Relaxed structures from a DFT study of an adatom of N on free-standing monolayer 2H-WS2

They can include metastable forms and reference structures, such as a clean host or a free molecule. Learned potentials proposed many of the starting structures, and made any amorphous part.

A slab (NS72W36, charge +2, net moment 1 μB), relaxed in r2SCAN+rVV10:
109
Lattice="19.0199 0 0 -9.5099 16.4717 0 0 0 19" pbc="T T F"
S 9.512 1.832 7.545
S 7.927 4.576 7.544
S 11.096 4.575 7.542
S -3.17 7.318 7.549
S 6.342 7.32 7.547
S 9.51 7.319 7.544
S 12.679 7.318 7.544
S -4.755 10.062 7.55
S -1.587 10.066 7.547
S 1.586 10.065 7.547
S -0.001 12.813 7.547
S 1.587 15.558 7.55
S 3.168 1.829 7.584
S 6.34 1.834 7.56
S 12.685 1.832 7.554
S 15.862 1.823 7.587
S -1.583 4.573 7.575
S 1.586 4.565 7.584
S 4.757 4.572 7.561
S 14.266 4.57 7.554
S 0.001 7.317 7.554
S 3.172 7.318 7.55
S 4.758 10.066 7.55
S 7.929 10.066 7.561
S 11.091 10.064 7.56
S -6.348 12.809 7.586
S -3.179 12.817 7.563
S 3.173 12.812 7.554
S 6.349 12.816 7.584
S 9.51 12.813 7.584
S -4.757 15.564 7.586
S -1.582 15.559 7.55
S 4.758 15.556 7.575
S 0 1.788 7.682
S -7.93 15.56 7.661
S 7.962 15.578 7.682
W 6.361 0.007 9.126
W 9.513 0.003 9.112
W 12.67 0.004 9.123
W 4.764 2.75 9.139
W 11.094 2.748 9.11
W 14.259 2.748 9.13
W 7.932 2.75 9.113
W 0.001 5.504 9.134
W 3.181 5.499 9.127
W 6.347 5.492 9.113
W 9.512 5.489 9.107
W 12.677 5.49 9.11
W 15.841 5.497 9.123
W -1.586 8.237 9.114
W 1.587 8.237 9.114
W 4.757 8.235 9.112
W 7.928 8.229 9.113
W 11.094 8.227 9.113
W 14.264 8.231 9.111
W -3.169 10.977 9.116
W 0 10.981 9.11
W 3.17 10.979 9.114
W 6.338 10.967 9.127
W 9.51 10.971 9.139
W 12.684 10.96 9.126
W -4.753 13.725 9.143
W -1.581 13.728 9.116
W 1.583 13.727 9.114
W 4.744 13.719 9.134
W 3.206 0.039 9.172
W 15.814 0.004 9.167
W 1.606 2.752 9.176
W 17.413 2.774 9.166
W 7.93 13.705 9.176
W 11.079 13.676 9.172
W -9.461 16.443 9.302
S 6.365 1.838 10.69
S 9.514 1.834 10.676
S 12.665 1.837 10.685
S 15.819 1.848 10.727
S 3.203 1.862 10.741
S -0.011 1.971 10.739
S -1.6 4.62 10.705
S 1.601 4.613 10.706
S 4.772 4.592 10.689
S 7.933 4.579 10.677
S 11.093 4.577 10.674
S 14.252 4.585 10.685
S -3.174 7.328 10.68
S 0.001 7.338 10.685
S 3.174 7.332 10.682
S 6.343 7.319 10.677
S 9.511 7.312 10.676
S 12.679 7.315 10.676
S 7.919 10.043 10.689
S 11.1 10.04 10.69
S -4.744 10.05 10.683
S -1.582 10.066 10.677
S 1.583 10.067 10.676
S 4.748 10.057 10.682
S -6.309 12.76 10.708
S -3.156 12.803 10.686
S 0.001 12.808 10.677
S 3.155 12.802 10.685
S 6.315 12.779 10.706
S 9.498 12.766 10.741
S 4.709 15.547 10.705
S 7.798 15.495 10.739
S -4.695 15.555 10.708
S -1.566 15.555 10.683
S 1.577 15.556 10.681
S -7.742 15.451 10.792
N -9.022 16.191 11.458

A slab (NS72W36, charge +2, net moment 1 μB), relaxed in r2SCAN+rVV10:
109
Lattice="19.0199 0 0 -9.5099 16.4717 0 0 0 19" pbc="T T F"
S 3.188 1.84 7.593
S 6.36 1.834 7.577
S 9.526 1.835 7.575
S 12.694 1.841 7.594
S 15.868 1.84 7.622
S 1.583 4.571 7.617
S 4.769 4.589 7.577
S 7.947 4.587 7.573
S 11.115 4.586 7.593
S 14.279 4.577 7.626
S -3.172 7.306 7.634
S -0.014 7.298 7.623
S 3.166 7.321 7.584
S 6.353 7.331 7.575
S 9.53 7.331 7.593
S 12.691 7.326 7.619
S -4.768 10.07 7.634
S -1.604 10.054 7.616
S 1.568 10.054 7.589
S 4.751 10.06 7.574
S 7.942 10.072 7.594
S 11.104 10.076 7.626
S -3.196 12.81 7.623
S -0.018 12.801 7.589
S 3.153 12.801 7.571
S 6.333 12.801 7.583
S 9.529 12.821 7.622
S -4.759 15.556 7.617
S -1.586 15.551 7.584
S 1.579 15.555 7.574
S 4.743 15.555 7.583
S 7.935 15.562 7.643
S 0.008 1.801 7.686
S -1.585 4.533 7.658
S -6.376 12.831 7.658
S -7.946 15.578 7.686
W 9.512 0.003 9.14
W 12.665 0 9.145
W 4.791 2.765 9.147
W 7.944 2.756 9.137
W 6.359 5.5 9.137
W 4.759 8.235 9.14
W 3.162 10.974 9.14
W 6.333 10.968 9.145
W 1.575 13.722 9.14
W 4.733 13.713 9.139
W 6.358 0.012 9.153
W 3.199 0.057 9.192
W 1.649 2.741 9.192
W 14.268 2.741 9.183
W 17.429 2.709 9.232
W 11.101 2.75 9.15
W 0.01 5.474 9.197
W 3.19 5.499 9.153
W 9.522 5.497 9.15
W 12.684 5.492 9.178
W 15.852 5.479 9.206
W -4.755 8.235 9.195
W -1.589 8.229 9.188
W 1.585 8.23 9.16
W 7.933 8.237 9.15
W 11.099 8.238 9.178
W -3.177 10.98 9.188
W -0.007 10.976 9.161
W 9.509 10.985 9.183
W 12.672 10.987 9.206
W -4.763 13.742 9.197
W -1.59 13.729 9.16
W 7.906 13.696 9.167
W 11.061 13.739 9.232
W 6.304 16.469 9.167
W 9.502 16.467 9.257
S 6.376 1.848 10.709
S 9.516 1.833 10.706
S 12.664 1.82 10.722
S 1.63 4.6 10.743
S 4.789 4.596 10.709
S 7.936 4.581 10.706
S 11.091 4.573 10.725
S 0.011 7.321 10.743
S 3.185 7.328 10.715
S 6.346 7.323 10.706
S 9.506 7.317 10.725
S 12.675 7.317 10.749
S -1.58 10.068 10.742
S 1.587 10.065 10.717
S 4.747 10.059 10.706
S 7.909 10.056 10.722
S -3.164 12.82 10.743
S 0 12.812 10.717
S 3.154 12.801 10.704
S 6.302 12.783 10.712
S 4.712 15.537 10.712
S 7.789 15.477 10.716
S -4.711 15.582 10.743
S -1.571 15.565 10.715
S 1.575 15.552 10.706
S 15.822 1.805 10.768
S 3.257 1.88 10.755
S -1.577 4.563 10.772
S 14.254 4.568 10.754
S -3.168 7.32 10.76
S -4.754 10.067 10.76
S 11.084 10.059 10.754
S -6.346 12.823 10.772
S 9.475 12.798 10.768
S 0.157 1.889 10.86
S -7.796 15.662 10.86
N 0.43 0.249 11.429

A slab (NS72W36, charge +2, net moment 1 μB), relaxed in r2SCAN+rVV10:
109
Lattice="19.0199 0 0 -9.5099 16.4717 0 0 0 19" pbc="T T F"
S 0 1.824 7.186
S 3.173 1.829 7.182
S 6.341 1.83 7.179
S 9.51 1.83 7.178
S 12.679 1.829 7.179
S 15.847 1.829 7.182
S -1.586 4.572 7.181
S 1.586 4.572 7.181
S 4.756 4.574 7.18
S 7.926 4.574 7.179
S 11.094 4.574 7.179
S 14.263 4.574 7.18
S -3.173 7.32 7.18
S 0 7.32 7.18
S 3.173 7.32 7.181
S 6.341 7.318 7.182
S 9.51 7.319 7.182
S 12.678 7.318 7.181
S -4.76 10.068 7.185
S -1.587 10.067 7.18
S 1.587 10.067 7.18
S 4.76 10.069 7.186
S 7.923 10.058 7.178
S 11.096 10.058 7.178
S -6.333 12.813 7.178
S -3.169 12.813 7.18
S 0 12.813 7.179
S 3.169 12.813 7.181
S 6.333 12.813 7.178
S 9.51 12.811 7.235
S -7.92 15.561 7.178
S -4.754 15.557 7.181
S -1.584 15.557 7.179
S 1.584 15.557 7.179
S 4.753 15.557 7.182
S 7.919 15.561 7.178
W 3.174 0.002 8.747
W 6.344 0.001 8.741
W 9.509 0.002 8.74
W 12.676 0 8.742
W 15.846 0.003 8.747
W 1.588 2.743 8.743
W 4.757 2.746 8.742
W 7.925 2.743 8.74
W 11.094 2.744 8.74
W 14.261 2.746 8.741
W 17.432 2.742 8.743
W -0.001 5.489 8.74
W 3.171 5.488 8.741
W 6.342 5.487 8.742
W 9.509 5.488 8.742
W 12.678 5.487 8.741
W 15.849 5.489 8.741
W -1.587 8.235 8.74
W 1.587 8.236 8.74
W 4.757 8.235 8.743
W 7.924 8.229 8.747
W 11.096 8.229 8.746
W 14.262 8.235 8.742
W -3.17 10.983 8.742
W -0.001 10.983 8.74
W 3.17 10.983 8.743
W 6.347 10.984 8.749
W 12.673 10.984 8.748
W -4.75 13.729 8.746
W -1.584 13.728 8.741
W 1.584 13.728 8.741
W 4.749 13.729 8.747
W 9.51 16.464 8.749
W 9.51 10.93 8.75
W -7.881 13.751 8.75
W 7.88 13.751 8.75
S 0 1.828 10.305
S 3.174 1.834 10.305
S 6.342 1.83 10.303
S 9.51 1.83 10.302
S 12.677 1.83 10.303
S 15.845 1.834 10.305
S -1.585 4.574 10.302
S 1.585 4.574 10.302
S 4.756 4.575 10.303
S 7.925 4.572 10.303
S 11.094 4.572 10.303
S 14.264 4.575 10.302
S -3.171 7.32 10.301
S 0 7.32 10.3
S 3.17 7.32 10.302
S 6.338 7.315 10.306
S 9.51 7.312 10.308
S 12.682 7.314 10.305
S 7.914 10.05 10.319
S 11.105 10.05 10.318
S -4.756 10.066 10.304
S -1.585 10.066 10.301
S 1.585 10.066 10.301
S 4.756 10.067 10.305
S -6.321 12.809 10.318
S -3.164 12.812 10.305
S 0 12.812 10.302
S 3.164 12.812 10.305
S 6.321 12.81 10.318
S 9.51 12.811 10.252
S -7.917 15.573 10.318
S -4.747 15.56 10.308
S -1.583 15.557 10.302
S 1.582 15.557 10.302
S 4.747 15.561 10.308
S 7.916 15.573 10.319
N 9.51 12.811 11.822

A slab (NS72W36, charge +2, net moment 3 μB), relaxed in r2SCAN+rVV10:
109
Lattice="19.0199 0 0 -9.5099 16.4717 0 0 0 19" pbc="T T F"
S 6.32 1.834 7.624
S 9.497 1.838 7.592
S 12.676 1.833 7.587
S 15.853 1.827 7.617
S -1.579 4.582 7.611
S 4.744 4.567 7.638
S 7.914 4.579 7.608
S 11.081 4.581 7.589
S 14.259 4.581 7.588
S -3.173 7.323 7.589
S 0.006 7.317 7.607
S 3.175 7.31 7.62
S 6.335 7.321 7.62
S 9.5 7.332 7.607
S 12.671 7.328 7.592
S -4.759 10.071 7.598
S -1.581 10.064 7.594
S 1.59 10.06 7.604
S 4.764 10.07 7.619
S 7.931 10.079 7.637
S 11.08 10.078 7.626
S -3.18 12.814 7.611
S 0.001 12.812 7.593
S 3.18 12.807 7.606
S -1.588 15.558 7.598
S 1.58 15.554 7.589
S 4.751 15.552 7.61
S 0 1.8 7.722
S 3.158 1.811 7.683
S 1.584 4.549 7.654
S -6.348 12.822 7.656
S 6.361 12.822 7.654
S 9.519 12.834 7.681
S -4.77 15.561 7.656
S 7.955 15.572 7.719
S -7.951 15.57 7.816
W 11.092 2.748 9.149
W 12.667 5.491 9.149
W 6.364 0 9.182
W 9.511 0.009 9.153
W 12.662 0.003 9.155
W 15.808 0.004 9.197
W 4.755 2.747 9.215
W 7.919 2.747 9.17
W 14.251 2.758 9.157
W 17.404 2.78 9.198
W -0.006 5.504 9.186
W 3.166 5.492 9.199
W 6.344 5.489 9.183
W 9.505 5.499 9.163
W 15.843 5.498 9.156
W -4.757 8.239 9.154
W -1.591 8.233 9.158
W 1.591 8.233 9.173
W 4.753 8.243 9.182
W 7.919 8.233 9.183
W 11.095 8.231 9.17
W -3.162 10.973 9.162
W 0.001 10.986 9.158
W 3.165 10.978 9.172
W 6.341 10.975 9.198
W 9.511 10.987 9.215
W 12.686 10.959 9.183
W -4.738 13.721 9.205
W -1.582 13.722 9.162
W 1.589 13.724 9.157
W 4.743 13.732 9.184
W 3.216 0.006 9.276
W 1.583 2.742 9.255
W 7.922 13.73 9.252
W 11.114 13.679 9.275
W 18.996 0.015 9.37
S 9.515 1.834 10.719
S 12.666 1.838 10.716
S 15.807 1.853 10.748
S -1.612 4.618 10.745
S 7.934 4.576 10.735
S 11.092 4.575 10.716
S 14.249 4.587 10.716
S -3.178 7.324 10.719
S -0.008 7.338 10.735
S 3.168 7.332 10.748
S 6.337 7.32 10.745
S 9.512 7.316 10.735
S 12.683 7.314 10.72
S -4.737 10.046 10.73
S -1.579 10.062 10.721
S 1.578 10.068 10.729
S 4.743 10.066 10.748
S -3.141 12.792 10.739
S 0.005 12.811 10.721
S 3.155 12.809 10.734
S -1.555 15.551 10.728
S 1.576 15.558 10.717
S 4.703 15.562 10.743
S 3.189 1.848 10.815
S 6.364 1.831 10.753
S -0.067 1.96 10.806
S 1.578 4.608 10.773
S 4.762 4.59 10.761
S 11.104 10.042 10.752
S 7.92 10.053 10.76
S -6.274 12.735 10.784
S 6.307 12.799 10.769
S 9.501 12.789 10.814
S -4.657 15.541 10.785
S 7.783 15.549 10.806
S -7.522 15.321 11.074
N -8.878 16.107 11.413

A slab (NS72W36, net moment 1 μB), relaxed in r2SCAN+rVV10:
109
Lattice="19.0199 0 0 -9.5099 16.4717 0 0 0 19" pbc="T T F"
S 0.004 1.836 7.197
S 3.17 1.829 7.207
S 6.34 1.83 7.206
S 9.509 1.83 7.205
S 12.679 1.831 7.203
S 15.848 1.85 7.186
S -1.583 4.579 7.206
S 1.586 4.578 7.205
S 4.755 4.575 7.205
S 7.925 4.575 7.205
S 11.095 4.576 7.204
S 14.264 4.58 7.204
S -3.169 7.322 7.206
S 0.001 7.322 7.207
S 3.17 7.32 7.206
S 6.34 7.319 7.204
S 9.511 7.319 7.204
S 12.682 7.321 7.205
S -4.752 10.065 7.205
S -1.584 10.066 7.207
S 1.585 10.066 7.207
S 4.752 10.062 7.203
S 7.926 10.064 7.201
S 11.099 10.062 7.203
S -6.336 12.811 7.205
S -3.168 12.811 7.207
S 0 12.811 7.207
S 3.169 12.81 7.206
S 6.326 12.801 7.19
S 9.528 12.799 7.184
S -7.917 15.557 7.198
S -4.752 15.556 7.205
S -1.585 15.556 7.207
S 1.581 15.555 7.204
S 4.742 15.551 7.192
S 7.929 15.559 7.223
W 15.826 0.031 8.745
W 7.938 13.687 8.742
W 0.022 0.015 8.765
W 6.341 0 8.769
W 9.51 0 8.769
W 1.582 2.748 8.768
W 4.755 2.745 8.768
W 7.925 2.745 8.768
W 11.095 2.746 8.767
W 14.268 2.748 8.764
W 17.433 2.743 8.763
W -3.17 5.492 8.768
W 0.002 5.492 8.769
W 3.171 5.49 8.769
W 6.34 5.49 8.768
W 9.51 5.49 8.767
W 12.68 5.491 8.768
W -4.754 8.236 8.769
W -1.584 8.236 8.77
W 1.585 8.236 8.77
W 4.756 8.235 8.768
W 7.926 8.234 8.765
W 11.096 8.234 8.767
W -6.338 10.979 8.767
W -3.169 10.981 8.77
W 0.001 10.981 8.77
W 3.171 10.98 8.768
W 6.338 10.979 8.761
W 9.515 10.981 8.762
W -4.752 13.727 8.769
W -1.584 13.726 8.77
W 1.585 13.727 8.769
W 4.758 13.727 8.764
W 11.092 13.725 8.763
W -6.338 16.467 8.767
W 3.168 16.47 8.763
S -0.001 1.835 10.332
S 3.17 1.829 10.33
S 6.34 1.831 10.331
S 9.511 1.831 10.331
S 12.681 1.83 10.327
S 15.851 1.831 10.33
S -1.585 4.573 10.328
S 1.586 4.577 10.332
S 4.756 4.575 10.331
S 7.926 4.575 10.33
S 11.095 4.575 10.33
S 14.265 4.576 10.33
S -3.169 7.32 10.332
S 0.001 7.321 10.333
S 3.171 7.32 10.332
S 6.342 7.321 10.33
S 9.51 7.321 10.33
S 12.68 7.321 10.331
S -4.755 10.066 10.332
S -1.584 10.066 10.333
S 1.586 10.066 10.333
S 4.757 10.065 10.33
S 7.926 10.066 10.325
S 11.095 10.065 10.329
S -6.342 12.811 10.328
S -3.169 12.811 10.333
S 0.001 12.811 10.333
S 3.174 12.813 10.329
S 6.346 12.808 10.324
S 9.511 12.81 10.328
S 7.902 15.538 10.281
S -7.921 15.553 10.331
S -4.753 15.556 10.332
S -1.584 15.557 10.332
S 1.586 15.557 10.331
S 4.756 15.561 10.325
N 8.01 15.603 11.816

A slab (NS72W36, net moment 1 μB), relaxed in r2SCAN+rVV10:
109
Lattice="19.0199 0 0 -9.5099 16.4717 0 0 0 19" pbc="T T F"
S 6.356 1.816 7.646
S 9.516 1.821 7.631
S 12.677 1.824 7.644
S 4.774 4.586 7.635
S 7.948 4.581 7.624
S 11.119 4.583 7.643
S 3.167 7.341 7.646
S 6.357 7.337 7.623
S 9.536 7.335 7.641
S 4.75 10.075 7.63
S 7.944 10.082 7.643
S 3.149 12.801 7.639
S 6.334 12.811 7.644
S 1.566 15.543 7.639
S 4.739 15.547 7.648
S 3.189 1.823 7.706
S 15.856 1.829 7.716
S 1.589 4.595 7.706
S 14.293 4.579 7.693
S -3.158 7.295 7.715
S -0.014 7.284 7.718
S 12.702 7.327 7.677
S -1.601 10.046 7.695
S -4.756 10.065 7.7
S 1.562 10.053 7.661
S 11.112 10.081 7.677
S -6.356 12.834 7.715
S -3.195 12.807 7.695
S -0.026 12.796 7.663
S 9.528 12.833 7.692
S -1.607 15.543 7.661
S -4.793 15.562 7.719
S 7.927 15.562 7.715
S -1.569 4.513 7.775
S -7.971 15.601 7.775
S 0.044 1.855 7.879
W 6.343 0.002 9.237
W 11.09 2.743 9.199
W 14.228 2.735 9.24
W 4.81 2.763 9.217
W 7.945 2.75 9.193
W 3.214 5.529 9.217
W 6.368 5.506 9.186
W 9.524 5.497 9.195
W 12.685 5.49 9.232
W 1.589 8.237 9.236
W 4.77 8.25 9.192
W 7.938 8.244 9.195
W 11.104 8.24 9.227
W -0.009 10.974 9.236
W 3.161 10.975 9.204
W 6.336 10.977 9.198
W 9.512 10.985 9.232
W -1.595 13.722 9.236
W 1.569 13.717 9.209
W 4.732 13.711 9.205
W 7.898 13.699 9.239
W -0.009 16.466 9.205
W 3.145 16.459 9.205
W 3.164 0.024 9.31
W 1.729 2.828 9.332
W -3.161 5.473 9.292
W 0.018 5.473 9.31
W -4.75 8.23 9.261
W -1.587 8.227 9.273
W -6.342 10.988 9.261
W -3.174 10.978 9.26
W -7.935 13.742 9.291
W -4.764 13.728 9.273
W 6.293 16.444 9.25
W 17.38 2.664 9.357
W 9.412 16.464 9.357
N -0.672 1.44 10.812
S 6.39 1.847 10.778
S 9.512 1.83 10.762
S 12.636 1.812 10.778
S 15.719 1.786 10.839
S 3.324 1.864 10.845
S 4.815 4.609 10.768
S 7.944 4.585 10.752
S 11.086 4.57 10.771
S 14.24 4.562 10.816
S 1.691 4.691 10.845
S -3.172 7.316 10.841
S 0.016 7.334 10.833
S 6.358 7.332 10.752
S 9.509 7.32 10.767
S 12.67 7.315 10.803
S 3.21 7.355 10.778
S -4.759 10.063 10.823
S -1.581 10.07 10.82
S 1.592 10.07 10.789
S 4.757 10.067 10.761
S 7.916 10.06 10.77
S 11.085 10.06 10.803
S -6.345 12.811 10.84
S -3.165 12.812 10.82
S -0.001 12.81 10.79
S 3.153 12.799 10.769
S 6.303 12.781 10.777
S 9.486 12.796 10.815
S 1.566 15.547 10.769
S 4.7 15.524 10.784
S 7.821 15.464 10.839
S -4.735 15.563 10.833
S -1.578 15.56 10.789
S -1.583 4.536 10.879
S -7.959 15.577 10.878
S 0.621 2.188 11.377

A slab (NS72W36, charge +1), relaxed in r2SCAN+rVV10:
109
Lattice="19.0199 0 0 -9.5099 16.4717 0 0 0 19" pbc="T T F"
S 7.944 4.568 7.743
S 3.167 7.333 7.744
S 6.351 7.317 7.723
S 9.53 7.312 7.734
S 4.743 10.065 7.721
S 7.934 10.061 7.722
S 11.111 10.061 7.745
S 6.315 12.8 7.736
S 3.181 1.831 7.817
S 6.351 1.824 7.773
S 9.525 1.825 7.767
S 12.708 1.832 7.805
S 1.581 4.608 7.817
S 4.768 4.572 7.758
S 11.119 4.565 7.766
S 14.292 4.553 7.822
S -3.161 7.297 7.8
S -0.014 7.306 7.803
S 12.699 7.307 7.765
S -4.751 10.063 7.768
S -1.595 10.06 7.775
S 1.568 10.063 7.752
S -6.341 12.822 7.782
S -3.183 12.819 7.778
S -0.015 12.814 7.765
S 3.154 12.816 7.751
S 9.525 12.812 7.757
S -7.944 15.58 7.84
S -4.785 15.574 7.816
S -1.597 15.559 7.777
S 1.581 15.562 7.775
S 4.742 15.565 7.797
S 7.893 15.55 7.836
S 15.913 1.835 7.931
S -1.564 4.509 7.916
S 0.031 1.847 8.034
W 9.505 -0.001 9.336
W 7.941 2.749 9.323
W 11.098 2.744 9.341
W 4.793 2.756 9.346
W 3.209 5.531 9.329
W 6.362 5.499 9.301
W 9.522 5.491 9.309
W 12.683 5.489 9.346
W -4.756 8.238 9.339
W 1.59 8.247 9.329
W 4.768 8.245 9.289
W 7.935 8.232 9.286
W 11.101 8.231 9.309
W -3.175 10.984 9.337
W -0.006 10.984 9.327
W 3.165 10.977 9.302
W 6.332 10.96 9.285
W 9.513 10.966 9.301
W 12.679 10.977 9.327
W -1.592 13.728 9.337
W 1.574 13.722 9.326
W 4.737 13.708 9.325
W 7.897 13.662 9.32
W 3.162 0.019 9.407
W 6.343 0.005 9.351
W 14.254 2.743 9.413
W 1.716 2.845 9.435
W 0.006 5.523 9.411
W 15.84 5.501 9.403
W -1.589 8.245 9.357
W -4.761 13.726 9.354
W 11.093 13.714 9.356
W 6.292 16.429 9.413
W 3.154 16.465 9.359
W 9.46 16.377 9.457
W -1.582 2.755 9.593
N -0.563 1.159 10.936
S 6.377 1.842 10.905
S 9.509 1.832 10.897
S 12.642 1.82 10.934
S 4.805 4.608 10.888
S 7.94 4.589 10.874
S 11.084 4.582 10.895
S 6.357 7.333 10.854
S 9.509 7.324 10.864
S 12.668 7.33 10.894
S -3.184 7.358 10.93
S 0.012 7.376 10.932
S 3.208 7.365 10.878
S -4.762 10.07 10.897
S -1.587 10.085 10.904
S 1.592 10.078 10.883
S 4.758 10.06 10.857
S 7.921 10.05 10.852
S 11.087 10.054 10.875
S 6.312 12.749 10.874
S -6.341 12.79 10.91
S -3.17 12.809 10.906
S -0.004 12.809 10.894
S 3.156 12.789 10.881
S 9.499 12.765 10.887
S 7.82 15.379 10.942
S 1.563 15.542 10.905
S 4.698 15.506 10.935
S -4.74 15.551 10.93
S -1.583 15.554 10.906
S 15.762 1.8 11.025
S 3.268 1.851 10.966
S 14.233 4.595 10.952
S -1.629 4.685 11.026
S 1.68 4.725 10.962
S -7.921 15.516 10.964
S 0.277 2.459 11.279

A slab (NS72W36, charge +1, net moment 2 μB), relaxed in r2SCAN+rVV10:
109
Lattice="19.0199 0 0 -9.5099 16.4717 0 0 0 19" pbc="T T F"
S 0 1.826 7.187
S 3.173 1.831 7.182
S 6.342 1.83 7.179
S 9.511 1.83 7.179
S 12.678 1.83 7.18
S 15.847 1.831 7.183
S -1.586 4.574 7.181
S 1.585 4.574 7.18
S 4.756 4.575 7.18
S 7.926 4.573 7.18
S 11.095 4.574 7.18
S 14.264 4.575 7.181
S -3.172 7.321 7.181
S -0.001 7.321 7.18
S 3.171 7.321 7.181
S 6.341 7.317 7.183
S 9.51 7.317 7.185
S 12.679 7.318 7.184
S -4.759 10.067 7.189
S -1.586 10.067 7.182
S 1.586 10.067 7.182
S 4.758 10.068 7.189
S 7.922 10.057 7.183
S 11.097 10.058 7.183
S -6.331 12.813 7.181
S -3.167 12.813 7.183
S 0 12.812 7.181
S 3.168 12.813 7.184
S 6.331 12.813 7.182
S 9.51 12.81 7.238
S -7.919 15.563 7.18
S -4.752 15.558 7.183
S -1.583 15.557 7.18
S 1.584 15.557 7.181
S 4.752 15.558 7.185
S 7.918 15.563 7.182
W 3.175 0.004 8.749
W 6.344 0.002 8.744
W 9.51 0.001 8.743
W 12.677 0.002 8.745
W -1.587 2.746 8.746
W 1.587 2.746 8.745
W 4.758 2.746 8.744
W 7.927 2.744 8.743
W 11.094 2.744 8.744
W 14.262 2.746 8.745
W -3.171 5.49 8.744
W 0 5.49 8.743
W 3.171 5.49 8.743
W 6.341 5.487 8.744
W 9.51 5.486 8.745
W 12.679 5.487 8.745
W -4.755 8.233 8.747
W -1.586 8.236 8.744
W 1.585 8.236 8.744
W 4.756 8.233 8.747
W -3.169 10.983 8.747
W 0 10.982 8.745
W 3.168 10.983 8.748
W -4.748 13.728 8.749
W -1.582 13.728 8.745
W 1.583 13.728 8.746
W 15.845 0.004 8.75
W 7.924 8.228 8.751
W 11.095 8.229 8.751
W 9.51 10.93 8.755
W 6.345 10.984 8.754
W 12.674 10.984 8.753
W 4.749 13.728 8.751
W -7.881 13.752 8.752
W 7.881 13.752 8.754
W 9.51 16.465 8.752
S 0 1.831 10.309
S 3.175 1.836 10.309
S 6.343 1.832 10.308
S 9.51 1.83 10.308
S 12.677 1.832 10.309
S 15.846 1.836 10.31
S -1.585 4.576 10.308
S 1.585 4.576 10.307
S 4.755 4.575 10.307
S 7.925 4.571 10.308
S 11.095 4.572 10.309
S 14.265 4.575 10.309
S -3.169 7.32 10.309
S 0 7.32 10.307
S 3.168 7.319 10.308
S 6.337 7.312 10.311
S 9.51 7.31 10.313
S 12.683 7.313 10.311
S 7.913 10.048 10.324
S 11.106 10.049 10.323
S -4.754 10.065 10.311
S -1.584 10.065 10.308
S 1.583 10.065 10.309
S 4.754 10.065 10.311
S -6.32 12.811 10.321
S -3.163 12.813 10.31
S 0 12.812 10.309
S 3.163 12.812 10.311
S 6.321 12.81 10.323
S 9.51 12.81 10.257
S -7.916 15.575 10.321
S -4.746 15.562 10.312
S -1.582 15.558 10.308
S 1.582 15.558 10.309
S 4.747 15.561 10.313
S 7.916 15.575 10.322
N 9.509 12.805 11.821

A slab (NS72W36, charge +1), relaxed in HSE06:
109
Lattice="18.9535 0 0 -9.4768 16.4142 0 0 0 19" pbc="T T F"
S 7.914 4.551 7.75
S 6.327 7.291 7.73
S 9.494 7.286 7.739
S 4.725 10.031 7.728
S 7.905 10.026 7.729
S 6.293 12.756 7.744
S 3.168 1.824 7.825
S 6.328 1.816 7.78
S 9.49 1.818 7.773
S 12.662 1.824 7.809
S 11.078 4.549 7.769
S 14.24 4.536 7.822
S 1.575 4.589 7.822
S 4.75 4.554 7.765
S -3.151 7.272 7.802
S -0.014 7.279 7.806
S 3.155 7.306 7.75
S 12.652 7.281 7.768
S -4.735 10.028 7.772
S -1.589 10.025 7.779
S 1.562 10.028 7.758
S 11.071 10.026 7.75
S -6.319 12.777 7.787
S -3.173 12.775 7.784
S -0.015 12.77 7.771
S 3.143 12.771 7.758
S 9.491 12.768 7.763
S -7.917 15.526 7.848
S -4.77 15.52 7.823
S -1.592 15.504 7.784
S 1.575 15.507 7.781
S 4.726 15.511 7.804
S 7.866 15.498 7.843
S 15.856 1.827 7.932
S -1.56 4.491 7.916
S 0.027 1.839 8.032
W 9.471 -0.001 9.338
W 4.774 2.745 9.349
W 7.912 2.738 9.325
W 11.058 2.734 9.34
W 3.195 5.51 9.33
W 6.338 5.479 9.304
W 9.487 5.471 9.309
W 12.638 5.469 9.343
W -4.74 8.208 9.336
W 1.583 8.217 9.329
W 4.75 8.216 9.291
W 7.906 8.203 9.288
W 11.061 8.202 9.309
W -3.165 10.945 9.336
W -0.007 10.945 9.328
W 3.153 10.938 9.305
W 6.309 10.923 9.288
W 9.479 10.928 9.302
W 12.634 10.938 9.327
W 7.87 13.616 9.323
W -1.587 13.679 9.339
W 1.568 13.674 9.329
W 4.72 13.661 9.328
W 3.15 0.018 9.41
W 6.32 0.004 9.354
W 14.204 2.733 9.41
W 1.702 2.83 9.435
W 0.004 5.502 9.41
W 15.785 5.481 9.398
W -1.584 8.216 9.355
W -4.745 13.678 9.356
W 11.054 13.664 9.357
W 3.143 16.407 9.36
W 6.27 16.374 9.415
W 9.427 16.326 9.462
W -1.576 2.745 9.588
S 7.893 10.015 10.849
N -0.556 1.153 10.945
S 6.354 1.835 10.903
S 9.476 1.826 10.894
S 12.598 1.814 10.928
S 4.786 4.591 10.885
S 7.911 4.572 10.871
S 11.045 4.566 10.889
S 14.183 4.579 10.944
S -3.174 7.331 10.922
S 0.01 7.349 10.926
S 3.194 7.338 10.875
S 6.333 7.307 10.851
S 9.475 7.298 10.86
S 12.624 7.303 10.887
S -4.746 10.033 10.892
S -1.582 10.048 10.899
S 1.585 10.042 10.879
S 4.74 10.025 10.855
S 11.048 10.018 10.871
S -6.319 12.743 10.906
S 3.144 12.745 10.879
S 6.29 12.706 10.872
S 9.465 12.72 10.885
S -3.159 12.763 10.903
S -0.005 12.763 10.891
S 7.794 15.329 10.939
S -4.724 15.495 10.928
S -1.578 15.499 10.903
S 1.557 15.487 10.902
S 4.682 15.453 10.932
S 3.253 1.845 10.963
S 15.704 1.795 11.018
S -1.626 4.67 11.018
S 1.671 4.706 10.956
S -7.892 15.456 10.961
S 0.265 2.457 11.272
